Relaxed crystal structures

UFeIr2 (P4/mmm), relaxed in r2SCAN:
{"group": "P4/mmm", "cell": {"a": 4.048, "c": 3.913}, "sites": [["U", "1a", 0, 0, 0], ["Fe", "1c", 0.5, 0.5, 0], ["Ir", "2e", 0, 0.5, 0.5]]}

Fe3Ir8 (C2/m), relaxed in r2SCAN:
{"group": "C2/m", "cell": {"a": 8.487, "b": 3.79, "c": 9.718, "beta": 105.17}, "sites": [["Fe", "2a", 0, 0, 0], ["Fe", "4i", 0.0889, 0, 0.637], ["Ir", "4i", 0.1824, 0, 0.2736], ["Ir", "4i", 0.2735, 0, 0.909], ["Ir", "4i", 0.3629, 0, 0.5448], ["Ir", "4i", 0.4544, 0, 0.1819]]}

Fe3Ir2 (C2/m), relaxed in r2SCAN:
{"group": "C2/m", "cell": {"a": 8.169, "b": 3.747, "c": 5.831, "beta": 133.19}, "sites": [["Fe", "2a", 0, 0, 0], ["Fe", "4i", 0.1964, 0, 0.599], ["Ir", "4i", 0.4088, 0, 0.205]]}

Ce2FeIr3 (R-3m), relaxed in r2SCAN:
{"group": "R-3m", "cell": {"a": 5.553, "c": 12.04}, "sites": [["Ce", "6c", 0, 0, 0.3751], ["Fe", "3a", 0, 0, 0], ["Ir", "9d", 0.5, 0, 0.5]]}

ScFeIr (Imma), relaxed in r2SCAN:
{"group": "Imma", "cell": {"a": 4.904, "b": 5.428, "c": 7.057}, "sites": [["Sc", "4e", 0, 0.25, 0.6241], ["Fe", "4c", 0.25, 0.25, 0.25], ["Ir", "4a", 0, 0, 0]]}
